Relaxed structures from a DFT study of the fcc Cu(111) / 3 atomic planes of hcp Ti(0001) / 7 atomic planes of N-terminated rock-salt TiN(111) / fcc Cu(111) junction

They can include metastable forms and reference structures, such as a clean host or a free molecule. Learned potentials proposed many of the starting structures, and made any amorphous part.

The stack (Cu130N36Ti54), relaxed in r2SCAN under constraints:
220
Lattice="8.9903 0 0 -4.4951 7.7858 0 0 0 47" pbc="T T F"
Cu 5.187 0.2 6.5
Cu 2.766 0.799 6.5
Cu 0.346 1.397 6.5
Cu 6.916 1.996 6.5
Cu 4.495 2.595 6.5
Cu 2.075 3.194 6.5
Cu -0.346 3.793 6.5
Cu 6.224 4.392 6.5
Cu 3.804 4.991 6.5
Cu 1.383 5.59 6.5
Cu -1.037 6.189 6.5
Cu -3.458 6.788 6.5
Cu 3.112 7.387 6.5
Cu 1.383 0.399 8.585
Cu 7.953 0.998 8.585
Cu 5.532 1.597 8.585
Cu 3.112 2.196 8.585
Cu 0.692 2.795 8.585
Cu -1.729 3.394 8.585
Cu 4.841 3.993 8.585
Cu 2.42 4.592 8.585
Cu 0 5.191 8.585
Cu -2.42 5.789 8.585
Cu 4.149 6.388 8.585
Cu 1.729 6.987 8.585
Cu -0.692 7.586 8.585
Cu 6.558 0.579 10.649
Cu -0.693 2.382 10.633
Cu 5.865 2.991 10.641
Cu 4.141 1.188 10.677
Cu 1.729 1.785 10.669
Cu 3.451 3.587 10.669
Cu 1.043 4.184 10.653
Cu -1.386 4.787 10.653
Cu 5.175 5.383 10.669
Cu 2.761 5.972 10.666
Cu 0.343 6.576 10.679
Cu -2.08 7.175 10.685
Cu 4.49 7.765 10.657
Cu 0.329 1.351 12.711
Cu 6.891 1.991 12.661
Cu -0.317 3.777 12.683
Cu 6.224 4.4 12.718
Cu 3.088 7.354 12.735
Cu 5.17 0.205 12.772
Cu 2.75 0.781 12.794
Cu 4.472 2.613 12.751
Cu 2.073 3.178 12.769
Cu 3.794 4.983 12.794
Cu 1.393 5.575 12.783
Cu -1.017 6.179 12.781
Cu -3.467 6.757 12.787
Cu 7.803 0.986 14.74
Cu -1.655 3.381 14.68
Cu 5.498 1.733 14.825
Cu 0.67 2.624 14.802
Cu 1.297 0.298 14.919
Cu 3.097 2.176 14.921
Cu 4.932 4.101 14.894
Cu 2.447 4.513 14.947
Cu 0.087 5.063 14.881
Cu -2.301 5.771 14.911
Cu 4.045 6.404 14.929
Cu 1.626 7.001 14.909
Cu -0.704 7.613 14.956
Ti 5.441 0.789 17.133
Ti 8.484 0.789 17.108
Ti 3.923 3.426 17.137
Ti 6.905 3.447 17.098
Ti 0.986 3.471 17.122
Ti -0.549 6.048 17.144
Ti 2.464 6.004 17.144
Ti 5.431 6.015 17.139
Ti 2.465 0.834 17.155
Ti -0.547 2.557 19.321
Ti 5.451 2.562 19.347
Ti 2.446 2.568 19.372
Ti -2.041 5.144 19.358
Ti 0.957 5.153 19.37
Ti 3.952 5.151 19.372
Ti -3.546 7.747 19.368
Ti -0.539 7.753 19.38
Ti 2.46 7.75 19.354
Ti 0.955 1.7 21.786
Ti 3.951 1.7 21.788
Ti 6.949 1.7 21.781
Ti -0.542 4.293 21.786
Ti 2.454 4.294 21.797
Ti 5.45 4.292 21.793
Ti -2.042 6.888 21.79
Ti 0.956 6.89 21.795
Ti 3.953 6.888 21.794
N 2.453 0.833 22.947
N 5.451 0.834 22.945
N 8.448 0.833 22.944
N 0.956 3.428 22.946
N 3.952 3.428 22.949
N 6.949 3.427 22.941
N -0.542 6.023 22.945
N 2.454 6.024 22.95
N 5.451 6.022 22.947
Ti -0.542 2.563 24.165
Ti 2.454 2.563 24.17
Ti 5.452 2.561 24.167
Ti -2.041 5.158 24.171
Ti 0.954 5.159 24.167
Ti 3.951 5.158 24.168
Ti -3.539 7.752 24.167
Ti -0.544 7.755 24.168
Ti 2.456 7.755 24.161
N 0.957 1.696 25.399
N 3.95 1.697 25.398
N 6.949 1.694 25.396
N -0.54 4.293 25.392
N 2.456 4.294 25.401
N 5.447 4.294 25.396
N -2.042 6.893 25.397
N 0.958 6.89 25.402
N 3.951 6.89 25.404
Ti 2.454 0.829 26.633
Ti 5.452 0.837 26.629
Ti 8.445 0.84 26.633
Ti 0.951 3.434 26.625
Ti 3.959 3.424 26.63
Ti 6.955 3.43 26.614
Ti -0.553 6.016 26.623
Ti 2.456 6.019 26.639
Ti 5.457 6.02 26.629
N -0.544 2.558 27.827
N 2.45 2.569 27.819
N 5.452 2.563 27.823
N -2.041 5.162 27.828
N 0.962 5.166 27.83
N 3.945 5.165 27.833
N -3.548 7.746 27.829
N 2.461 7.749 27.833
N -0.538 7.752 27.821
Ti 6.937 1.716 29.131
Ti -0.548 4.288 29.093
Ti 5.465 4.296 29.104
Ti 0.948 1.703 29.159
Ti 3.95 1.702 29.175
Ti 2.455 4.283 29.176
Ti -2.033 6.885 29.156
Ti 0.943 6.886 29.152
Ti 3.961 6.892 29.186
N 2.449 0.833 30.068
N 5.458 0.842 30.108
N 0.936 3.435 30.126
N 3.96 3.435 30.105
N 8.441 0.834 30.161
N 6.956 3.44 30.205
N -0.536 6.014 30.156
N 2.445 6.028 30.199
N 5.46 6.001 30.159
Cu -0.693 4.028 31.838
Cu 5.875 4.625 31.828
Cu 1.045 5.891 31.83
Cu 2.832 7.636 31.806
Cu 4.91 0.528 31.939
Cu 0.029 1.568 31.923
Cu 6.604 2.278 31.883
Cu 1.655 3.42 31.937
Cu 3.392 5.228 31.867
Cu -1.309 6.43 31.93
Cu -3.746 6.942 31.91
Cu 2.452 1.012 31.966
Cu 4.105 2.884 31.951
Cu 0.683 4.469 33.947
Cu -1.729 5.031 33.948
Cu 4.838 5.603 33.949
Cu 2.425 6.25 33.935
Cu 8.671 0.224 33.961
Cu 6.274 0.855 33.954
Cu 3.823 1.45 33.989
Cu 1.397 2.041 33.985
Cu -1.004 2.648 33.957
Cu 5.549 3.234 33.956
Cu 3.098 3.845 33.977
Cu 0.019 6.857 33.967
Cu -2.408 7.418 33.982
Cu 7.629 1.25 36.048
Cu -2.058 3.644 36.045
Cu 2.084 4.848 36.045
Cu -0.335 5.445 36.047
Cu 3.818 6.634 36.042
Cu 1.401 7.241 36.046
Cu 3.472 0.051 36.063
Cu 1.053 0.649 36.061
Cu 5.209 1.847 36.054
Cu 2.781 2.448 36.065
Cu 0.361 3.053 36.053
Cu 4.51 4.239 36.051
Cu -2.755 6.034 36.05
Cu 4.861 0.46 38.129
Cu 2.44 1.059 38.129
Cu 0.02 1.658 38.129
Cu 6.59 2.257 38.129
Cu 4.169 2.856 38.129
Cu 1.749 3.455 38.129
Cu -0.672 4.053 38.129
Cu 5.898 4.652 38.129
Cu 3.478 5.251 38.129
Cu 1.057 5.85 38.129
Cu -1.363 6.449 38.129
Cu -3.784 7.048 38.129
Cu 2.786 7.647 38.129
Cu 8.664 0.26 40.213
Cu 6.244 0.859 40.213
Cu 3.823 1.458 40.213
Cu 1.403 2.057 40.213
Cu -1.017 2.656 40.213
Cu 5.552 3.255 40.213
Cu 3.132 3.854 40.213
Cu 0.711 4.453 40.213
Cu -1.709 5.052 40.213
Cu 4.861 5.651 40.213
Cu 2.44 6.249 40.213
Cu 0.02 6.848 40.213
Cu -2.401 7.447 40.213

The stack (Cu129N36Ti54), relaxed in r2SCAN under constraints:
219
Lattice="8.9903 0 0 -4.4951 7.7858 0 0 0 47" pbc="T T F"
Cu 5.187 0.2 6.5
Cu 2.766 0.799 6.5
Cu 0.346 1.397 6.5
Cu 6.916 1.996 6.5
Cu 4.495 2.595 6.5
Cu 2.075 3.194 6.5
Cu -0.346 3.793 6.5
Cu 6.224 4.392 6.5
Cu 3.804 4.991 6.5
Cu 1.383 5.59 6.5
Cu -1.037 6.189 6.5
Cu -3.458 6.788 6.5
Cu 3.112 7.387 6.5
Cu 1.383 0.399 8.585
Cu 7.953 0.998 8.585
Cu 5.532 1.597 8.585
Cu 3.112 2.196 8.585
Cu 0.692 2.795 8.585
Cu -1.729 3.394 8.585
Cu 4.841 3.993 8.585
Cu 2.42 4.592 8.585
Cu 0 5.191 8.585
Cu -2.42 5.789 8.585
Cu 4.149 6.388 8.585
Cu 1.729 6.987 8.585
Cu -0.692 7.586 8.585
Cu -1.387 4.774 10.635
Cu 5.173 5.383 10.64
Cu -2.077 7.184 10.641
Cu 6.564 0.587 10.667
Cu 4.148 1.188 10.671
Cu 1.723 1.788 10.681
Cu -0.699 2.378 10.664
Cu 5.868 2.973 10.654
Cu 3.449 3.583 10.679
Cu 1.034 4.181 10.675
Cu 2.757 5.984 10.67
Cu 0.352 6.58 10.651
Cu 4.481 7.783 10.658
Cu -0.372 3.746 12.732
Cu 6.191 4.375 12.67
Cu -1.02 6.166 12.669
Cu -3.465 6.805 12.684
Cu 5.198 0.186 12.771
Cu 2.794 0.79 12.755
Cu 0.342 1.378 12.784
Cu 6.894 1.97 12.763
Cu 4.485 2.597 12.781
Cu 2.063 3.18 12.793
Cu 3.775 5.012 12.751
Cu 1.37 5.573 12.774
Cu 3.099 7.39 12.78
Cu -2.411 5.785 14.639
Cu -1.922 3.388 14.812
Cu 4.754 4.128 14.847
Cu -0.081 5.028 14.82
Cu -0.608 7.422 14.84
Cu 1.531 0.395 14.865
Cu 7.909 1.041 14.933
Cu 5.455 1.557 14.923
Cu 3.133 2.209 14.94
Cu 0.648 2.725 14.927
Cu 2.369 4.585 14.929
Cu 4.236 6.524 14.859
Cu 1.772 6.921 14.932
Ti 0.433 0.57 17.128
Ti 3.472 0.606 17.124
Ti 6.47 0.563 17.141
Ti -0.993 3.126 17.116
Ti 4.976 3.119 17.127
Ti 3.436 5.747 17.126
Ti -2.541 5.76 17.085
Ti 0.508 5.793 17.121
Ti 1.974 3.163 17.154
Ti -1.03 4.889 19.322
Ti 4.972 4.893 19.334
Ti -2.522 7.477 19.334
Ti 0.468 2.287 19.367
Ti 3.478 2.294 19.368
Ti 6.472 2.295 19.357
Ti 1.965 4.897 19.368
Ti 0.471 7.486 19.358
Ti 3.47 7.481 19.363
Ti 1.974 1.429 21.784
Ti 4.973 1.431 21.78
Ti 7.967 1.429 21.784
Ti 0.474 4.026 21.771
Ti 3.473 4.028 21.778
Ti 6.47 4.026 21.778
Ti -1.023 6.621 21.771
Ti 1.973 6.622 21.791
Ti 4.97 6.621 21.771
N 0.476 0.564 22.936
N 3.473 0.564 22.935
N 6.469 0.564 22.94
N -1.023 3.16 22.936
N 1.974 3.16 22.935
N 4.972 3.161 22.934
N -2.521 5.755 22.931
N 0.475 5.755 22.936
N 3.472 5.756 22.936
Ti 0.474 2.297 24.157
Ti 3.478 2.296 24.155
Ti 6.468 2.291 24.155
Ti -1.019 4.891 24.151
Ti 1.974 4.885 24.158
Ti 4.97 4.893 24.157
Ti -2.523 7.482 24.158
Ti 0.471 7.489 24.156
Ti 3.477 7.484 24.163
N 1.975 1.43 25.389
N 4.972 1.43 25.387
N 7.968 1.43 25.388
N 0.476 4.026 25.384
N 3.473 4.025 25.386
N 6.47 4.025 25.389
N -1.022 6.62 25.386
N 1.974 6.62 25.39
N 4.972 6.62 25.382
Ti 0.468 0.545 26.616
Ti 3.485 0.561 26.616
Ti 6.466 0.577 26.618
Ti 4.961 3.15 26.616
Ti -1.013 3.155 26.611
Ti 1.975 3.167 26.612
Ti 0.47 5.75 26.612
Ti -2.532 5.773 26.614
Ti 3.496 5.755 26.617
N 0.476 2.294 27.803
N 3.484 2.296 27.818
N 6.467 2.286 27.817
N -1.022 4.89 27.802
N 1.976 4.891 27.802
N 4.969 4.895 27.824
N -2.522 7.479 27.826
N 0.471 7.493 27.818
N 3.479 7.486 27.825
Ti 1.973 1.425 29.094
Ti 3.463 4.037 29.15
Ti 6.467 4.03 29.091
Ti -1.028 6.605 29.147
Ti 1.981 6.62 29.1
Ti 4.97 1.43 29.176
Ti 7.986 1.432 29.151
Ti 0.476 4.024 29.181
Ti 4.974 6.622 29.207
N 0.495 0.573 30.146
N -1.029 3.16 30.071
N 1.979 3.153 30.066
N 0.479 5.761 30.067
N 3.461 5.767 30.143
N 3.462 0.565 30.152
N 6.474 0.554 30.154
N 4.981 3.171 30.15
N -2.521 5.734 30.153
Cu 4.551 0.076 31.829
Cu 2.219 0.695 31.8
Cu 6.415 1.771 31.824
Cu 4.016 2.541 31.837
Cu 5.722 4.253 31.782
Cu 2.538 7.221 31.802
Cu -0.129 1.124 31.907
Cu 1.595 3.114 31.936
Cu -0.86 3.565 31.933
Cu 3.334 4.971 31.911
Cu 0.756 5.468 31.934
Cu -1.713 6.057 31.905
Cu 6.015 0.436 33.893
Cu 3.598 1.09 33.895
Cu 1.191 1.662 33.926
Cu -1.222 2.213 33.936
Cu 5.376 2.858 33.891
Cu 2.954 3.483 33.938
Cu -1.916 4.652 33.923
Cu 4.69 5.257 33.92
Cu 2.224 5.849 33.927
Cu -0.232 6.468 33.936
Cu -2.636 7.08 33.923
Cu 3.942 7.609 33.924
Cu 0.499 4.054 33.968
Cu 0.844 0.265 36.009
Cu 7.413 0.853 36.015
Cu 5.001 1.461 35.984
Cu 2.58 2.065 36.009
Cu 0.158 2.655 36.026
Cu 6.735 3.255 36.008
Cu 4.322 3.852 36.014
Cu 1.893 4.454 36.025
Cu -0.533 5.059 36.025
Cu -2.946 5.658 36.007
Cu 3.621 6.243 36.008
Cu 1.192 6.849 36.008
Cu -1.227 7.462 36.015
Cu 4.664 0.071 38.087
Cu 2.243 0.67 38.087
Cu -0.177 1.268 38.087
Cu 6.393 1.867 38.087
Cu 3.972 2.466 38.087
Cu 1.552 3.065 38.087
Cu -0.869 3.664 38.087
Cu 5.701 4.263 38.087
Cu 3.281 4.862 38.087
Cu 0.86 5.461 38.087
Cu -1.56 6.06 38.087
Cu 5.01 6.659 38.087
Cu 2.589 7.258 38.087
Cu 6.047 0.47 40.171
Cu 3.626 1.069 40.171
Cu 1.206 1.668 40.171
Cu -1.214 2.267 40.171
Cu 5.355 2.866 40.171
Cu 2.935 3.464 40.171
Cu 0.514 4.063 40.171
Cu -1.906 4.662 40.171
Cu 4.664 5.261 40.171
Cu 2.243 5.86 40.171
Cu -0.177 6.459 40.171
Cu -2.598 7.058 40.171
Cu 3.972 7.657 40.171

The stack (Cu128N36Ti54), relaxed in r2SCAN under constraints:
218
Lattice="8.9903 0 0 -4.4951 7.7858 0 0 0 47" pbc="T T F"
Cu 5.187 0.2 6.5
Cu 2.766 0.799 6.5
Cu 0.346 1.397 6.5
Cu 6.916 1.996 6.5
Cu 4.495 2.595 6.5
Cu 2.075 3.194 6.5
Cu -0.346 3.793 6.5
Cu 6.224 4.392 6.5
Cu 3.804 4.991 6.5
Cu 1.383 5.59 6.5
Cu -1.037 6.189 6.5
Cu -3.458 6.788 6.5
Cu 3.112 7.387 6.5
Cu 1.383 0.399 8.585
Cu 7.953 0.998 8.585
Cu 5.532 1.597 8.585
Cu 3.112 2.196 8.585
Cu 0.692 2.795 8.585
Cu -1.729 3.394 8.585
Cu 4.841 3.993 8.585
Cu 2.42 4.592 8.585
Cu 0 5.191 8.585
Cu -2.42 5.789 8.585
Cu 4.149 6.388 8.585
Cu 1.729 6.987 8.585
Cu -0.692 7.586 8.585
Cu 6.556 0.592 10.639
Cu -0.693 2.393 10.642
Cu 4.492 7.77 10.636
Cu 4.141 1.192 10.668
Cu 1.735 1.789 10.652
Cu 5.865 2.993 10.658
Cu 3.452 3.581 10.667
Cu 1.035 4.183 10.671
Cu -1.389 4.784 10.682
Cu 5.179 5.375 10.665
Cu 2.754 5.967 10.651
Cu 0.336 6.577 10.679
Cu -2.078 7.176 10.677
Cu 5.156 0.22 12.747
Cu 0.364 1.378 12.673
Cu 6.909 2.011 12.685
Cu -3.48 6.742 12.739
Cu 3.081 7.366 12.666
Cu 2.75 0.786 12.779
Cu 4.48 2.596 12.777
Cu 2.082 3.184 12.773
Cu -0.32 3.788 12.762
Cu 6.223 4.371 12.787
Cu 3.785 4.964 12.759
Cu 1.372 5.593 12.78
Cu -1.05 6.178 12.801
Cu 7.966 0.981 14.636
Cu 1.298 0.233 14.837
Cu 0.779 2.634 14.849
Cu 3.959 6.37 14.811
Cu 1.642 7.132 14.842
Cu 5.617 1.736 14.853
Cu 3.151 2.149 14.934
Cu -1.571 3.374 14.874
Cu 4.799 4.027 14.927
Cu 2.344 4.563 14.92
Cu 0.023 5.217 14.938
Cu -2.463 5.707 14.93
Cu -0.748 7.601 14.925
Ti 1.895 1.041 17.132
Ti 4.834 0.975 17.125
Ti 7.838 1.023 17.078
Ti 0.34 3.644 17.12
Ti 3.362 3.6 17.147
Ti 6.321 3.623 17.135
Ti 1.861 6.15 17.13
Ti -1.131 6.2 17.137
Ti 4.907 6.197 17.115
Ti 0.339 1.868 19.32
Ti 6.372 1.868 19.327
Ti -1.139 4.479 19.344
Ti 4.835 4.503 19.348
Ti -2.628 7.066 19.34
Ti 0.365 7.06 19.346
Ti 3.359 7.089 19.315
Ti 3.392 1.877 19.354
Ti 1.846 4.44 19.351
Ti 1.865 1.018 21.749
Ti 7.857 1.013 21.745
Ti 6.356 3.605 21.748
Ti -1.13 6.205 21.749
Ti 1.869 6.202 21.746
Ti 4.863 1.01 21.751
Ti 0.365 3.609 21.752
Ti 3.364 3.608 21.76
Ti 4.862 6.207 21.751
N 0.368 0.148 22.908
N 3.363 0.147 22.911
N 6.361 0.145 22.909
N -1.134 2.742 22.909
N 1.864 2.743 22.909
N 4.863 2.741 22.912
N -2.63 5.337 22.912
N 0.367 5.338 22.91
N 3.365 5.338 22.912
Ti 0.367 1.875 24.13
Ti 3.365 1.877 24.134
Ti 6.36 1.876 24.135
Ti -1.133 4.47 24.127
Ti 1.865 4.472 24.133
Ti 4.862 4.473 24.13
Ti -2.627 7.068 24.127
Ti 0.369 7.065 24.135
Ti 3.365 7.068 24.134
N 1.864 1.006 25.36
N 4.865 1.011 25.359
N 7.858 1.01 25.358
N 0.362 3.61 25.36
N 3.369 3.609 25.361
N 6.362 3.611 25.364
N -1.135 6.2 25.363
N 1.865 6.205 25.359
N 4.866 6.2 25.364
Ti 0.364 0.149 26.591
Ti 6.361 0.147 26.589
Ti 3.371 0.155 26.589
Ti -1.126 2.731 26.59
Ti 1.866 2.741 26.573
Ti 4.861 2.737 26.592
Ti -2.629 5.337 26.609
Ti 0.371 5.338 26.592
Ti 3.351 5.337 26.588
N 0.371 1.872 27.786
N 3.366 1.881 27.786
N 6.36 1.885 27.784
N -1.138 4.469 27.79
N 1.861 4.469 27.786
N 4.865 4.477 27.789
N -2.624 7.06 27.788
N 0.36 7.061 27.783
N 3.373 7.062 27.782
Ti 1.872 1.009 29.078
Ti 4.862 1.015 29.123
Ti 7.866 1.006 29.123
Ti 0.364 3.6 29.083
Ti 3.363 3.611 29.083
Ti 1.862 6.196 29.123
Ti 6.364 3.599 29.178
Ti -1.127 6.204 29.179
Ti 4.86 6.201 29.175
N 6.362 0.144 30.025
N 0.402 0.16 30.117
N 3.374 0.16 30.075
N -1.124 2.722 30.078
N 4.832 2.761 30.122
N -2.629 5.335 30.077
N 0.367 5.3 30.113
N 3.35 5.339 30.072
N 1.867 2.739 30.157
Cu 1.504 1.332 31.761
Cu 3.282 3.078 31.756
Cu 0.886 3.738 31.765
Cu 6.378 0.127 31.919
Cu 3.878 0.581 31.878
Cu -0.958 2.062 31.876
Cu 5.645 2.651 31.881
Cu -2.611 5.326 31.948
Cu 2.734 5.514 31.88
Cu 0.074 6.001 31.889
Cu 4.435 7.294 31.885
Cu 1.893 2.718 33.835
Cu 2.533 0.304 33.878
Cu 0.143 0.955 33.876
Cu 6.718 1.544 33.916
Cu 4.295 2.089 33.873
Cu -0.522 3.37 33.877
Cu 6.057 3.922 33.934
Cu 3.662 4.483 33.876
Cu 1.234 5.114 33.879
Cu -1.234 5.725 33.937
Cu 5.342 6.299 33.937
Cu 2.952 6.913 33.917
Cu 0.494 7.487 33.917
Cu 7.769 0.524 35.991
Cu 5.349 1.12 35.99
Cu 2.922 1.719 35.968
Cu 0.512 2.327 35.968
Cu 7.091 2.919 35.996
Cu 4.658 3.503 35.985
Cu 2.243 4.109 35.969
Cu -0.172 4.722 35.986
Cu -2.605 5.314 36.006
Cu 3.96 5.901 35.996
Cu 1.547 6.511 35.991
Cu -0.882 7.121 35.997
Cu -3.307 7.717 35.987
Cu 6.384 0.115 38.061
Cu 3.964 0.714 38.061
Cu 1.543 1.313 38.061
Cu -0.877 1.911 38.061
Cu 5.693 2.51 38.061
Cu 3.272 3.109 38.061
Cu 0.852 3.708 38.061
Cu -1.569 4.307 38.061
Cu 5.001 4.906 38.061
Cu 2.581 5.505 38.061
Cu 0.16 6.104 38.061
Cu -2.26 6.703 38.061
Cu 4.31 7.302 38.061
Cu 2.581 0.314 40.146
Cu 0.16 0.913 40.146
Cu 6.73 1.512 40.146
Cu 4.31 2.111 40.146
Cu 1.889 2.71 40.146
Cu -0.531 3.309 40.146
Cu 6.039 3.908 40.146
Cu 3.618 4.507 40.146
Cu 1.198 5.106 40.146
Cu -1.223 5.705 40.146
Cu 5.347 6.303 40.146
Cu 2.927 6.902 40.146
Cu 0.506 7.501 40.146

The stack (Cu127N36Ti54), relaxed in r2SCAN under constraints:
217
Lattice="8.9903 0 0 -4.4951 7.7858 0 0 0 47" pbc="T T F"
Cu 5.187 0.2 6.5
Cu 2.766 0.799 6.5
Cu 0.346 1.397 6.5
Cu 6.916 1.996 6.5
Cu 4.495 2.595 6.5
Cu 2.075 3.194 6.5
Cu -0.346 3.793 6.5
Cu 6.224 4.392 6.5
Cu 3.804 4.991 6.5
Cu 1.383 5.59 6.5
Cu -1.037 6.189 6.5
Cu -3.458 6.788 6.5
Cu 3.112 7.387 6.5
Cu 1.383 0.399 8.585
Cu 7.953 0.998 8.585
Cu 5.532 1.597 8.585
Cu 3.112 2.196 8.585
Cu 0.692 2.795 8.585
Cu -1.729 3.394 8.585
Cu 4.841 3.993 8.585
Cu 2.42 4.592 8.585
Cu 0 5.191 8.585
Cu -2.42 5.789 8.585
Cu 4.149 6.388 8.585
Cu 1.729 6.987 8.585
Cu -0.692 7.586 8.585
Cu 5.18 5.371 10.635
Cu 2.751 5.979 10.642
Cu -2.069 7.178 10.649
Cu 4.492 7.781 10.636
Cu 6.554 0.597 10.654
Cu 4.144 1.187 10.667
Cu 1.728 1.787 10.665
Cu -0.699 2.387 10.676
Cu 5.869 2.977 10.665
Cu 3.448 3.571 10.658
Cu 1.03 4.181 10.681
Cu -1.388 4.778 10.674
Cu 0.338 6.581 10.672
Cu 0.374 1.387 12.74
Cu 6.195 4.344 12.737
Cu 3.769 4.97 12.684
Cu -3.448 6.76 12.663
Cu 3.095 7.406 12.676
Cu 5.171 0.203 12.78
Cu 2.778 0.782 12.76
Cu 6.91 1.98 12.777
Cu 4.477 2.572 12.778
Cu 2.07 3.192 12.785
Cu -0.353 3.775 12.789
Cu 1.355 5.607 12.762
Cu -1.055 6.164 12.772
Cu 4.127 6.407 14.633
Cu 1.461 0.231 14.81
Cu 8.097 1.011 14.841
Cu -2.531 5.633 14.822
Cu 5.514 1.642 14.935
Cu 3.063 2.124 14.922
Cu 0.742 2.782 14.926
Cu -1.761 3.337 14.914
Cu 4.639 3.995 14.851
Cu 2.322 4.717 14.877
Cu -0.065 5.165 14.933
Cu 1.797 7.123 14.865
Cu -0.657 7.497 14.916
Ti 7.067 1.043 17.126
Ti 1.122 1.112 17.121
Ti 4.123 1.064 17.124
Ti 2.647 3.623 17.132
Ti 5.657 3.618 17.123
Ti -0.375 3.656 17.139
Ti 1.088 6.226 17.13
Ti 4.116 6.223 17.07
Ti -1.848 6.289 17.127
Ti 2.632 0.212 19.338
Ti 5.591 0.191 19.341
Ti 8.63 0.156 19.311
Ti 1.126 2.813 19.347
Ti 4.136 2.769 19.34
Ti 7.144 2.763 19.346
Ti -0.403 5.364 19.349
Ti 2.642 5.407 19.321
Ti 5.589 5.379 19.315
Ti 1.111 1.047 21.743
Ti 4.11 1.044 21.745
Ti 7.107 1.042 21.743
Ti 2.616 3.639 21.745
Ti 5.615 3.641 21.742
Ti -1.885 6.238 21.744
Ti 1.113 6.23 21.744
Ti 4.113 6.234 21.74
Ti -0.385 3.64 21.752
N -0.386 1.909 22.906
N 2.611 1.911 22.905
N 5.61 1.911 22.906
N -1.883 4.507 22.906
N 1.115 4.505 22.906
N 4.112 4.504 22.904
N -3.381 7.102 22.903
N -0.385 7.099 22.906
N 2.611 7.099 22.904
Ti 2.611 0.182 24.13
Ti 5.606 0.18 24.125
Ti 8.606 0.178 24.125
Ti 1.113 2.777 24.129
Ti 4.112 2.773 24.125
Ti 7.107 2.776 24.132
Ti -0.386 5.37 24.132
Ti 2.614 5.37 24.122
Ti 5.607 5.37 24.132
N 1.113 1.044 25.354
N 4.113 1.046 25.356
N 7.104 1.045 25.357
N -0.386 3.642 25.355
N 2.614 3.642 25.357
N 5.608 3.639 25.358
N -1.882 6.236 25.357
N 1.115 6.237 25.358
N 4.109 6.235 25.355
Ti -0.377 1.919 26.573
Ti 2.613 1.907 26.581
Ti 5.601 1.917 26.59
Ti -1.88 4.508 26.585
Ti 1.106 4.504 26.581
Ti 4.113 4.51 26.583
Ti -3.379 7.101 26.578
Ti -0.39 7.111 26.587
Ti 2.619 7.1 26.579
N 2.614 0.185 27.79
N 5.605 0.185 27.775
N 8.604 0.178 27.767
N 1.113 2.78 27.783
N 4.109 2.773 27.795
N 7.104 2.776 27.779
N -0.379 5.372 27.789
N 2.61 5.369 27.776
N 5.607 5.368 27.782
Ti 1.104 1.034 29.094
Ti 7.106 1.046 29.126
Ti -0.393 3.635 29.135
Ti 2.61 3.629 29.113
Ti -1.875 6.234 29.129
Ti 1.112 6.226 29.131
Ti 4.116 6.224 29.144
Ti 4.101 1.059 29.172
Ti 5.601 3.637 29.171
N -0.385 1.911 30.041
N 2.613 7.099 30.019
N 2.582 1.919 30.127
N 5.609 1.903 30.081
N -1.879 4.508 30.06
N 1.114 4.493 30.121
N 4.105 4.499 30.061
N -3.37 7.104 30.071
N -0.384 7.105 30.081
Cu 1.751 3.112 31.694
Cu 2.309 0.777 31.752
Cu 0.127 7.702 31.841
Cu -0.241 1.438 31.871
Cu 6.22 1.966 31.882
Cu -1.935 4.567 31.931
Cu 3.647 4.767 31.883
Cu 0.81 5.33 31.862
Cu -3.758 6.67 31.889
Cu 2.65 7.2 31.905
Cu 2.644 2.067 33.824
Cu 1.998 4.452 33.833
Cu -1.238 7.424 33.837
Cu 0.886 0.304 33.856
Cu 7.45 0.866 33.883
Cu 5.015 1.396 33.891
Cu 0.245 2.715 33.851
Cu 6.795 3.22 33.92
Cu 4.413 3.793 33.92
Cu -0.504 5.051 33.904
Cu -2.91 5.612 33.916
Cu 3.706 6.233 33.896
Cu 1.223 6.815 33.887
Cu 6.089 0.441 35.981
Cu 3.651 1.045 35.952
Cu 1.245 1.656 35.959
Cu -1.155 2.244 35.973
Cu 5.399 2.823 35.981
Cu 2.974 3.44 35.954
Cu 0.564 4.055 35.961
Cu -1.867 4.638 35.985
Cu 4.698 5.233 35.994
Cu 2.281 5.842 35.965
Cu -0.151 6.45 35.97
Cu -2.573 7.041 35.962
Cu 4.011 7.638 35.965
Cu 4.695 0.042 38.043
Cu 2.274 0.641 38.043
Cu -0.146 1.239 38.043
Cu 6.424 1.838 38.043
Cu 4.003 2.437 38.043
Cu 1.583 3.036 38.043
Cu -0.838 3.635 38.043
Cu 5.732 4.234 38.043
Cu 3.312 4.833 38.043
Cu 0.891 5.432 38.043
Cu -1.529 6.031 38.043
Cu 5.041 6.63 38.043
Cu 2.62 7.229 38.043
Cu 0.891 0.241 40.127
Cu 7.461 0.84 40.127
Cu 5.041 1.439 40.127
Cu 2.62 2.038 40.127
Cu 0.2 2.637 40.127
Cu 6.77 3.236 40.127
Cu 4.349 3.835 40.127
Cu 1.929 4.434 40.127
Cu -0.492 5.033 40.127
Cu -2.912 5.631 40.127
Cu 3.658 6.23 40.127
Cu 1.237 6.829 40.127
Cu -1.183 7.428 40.127
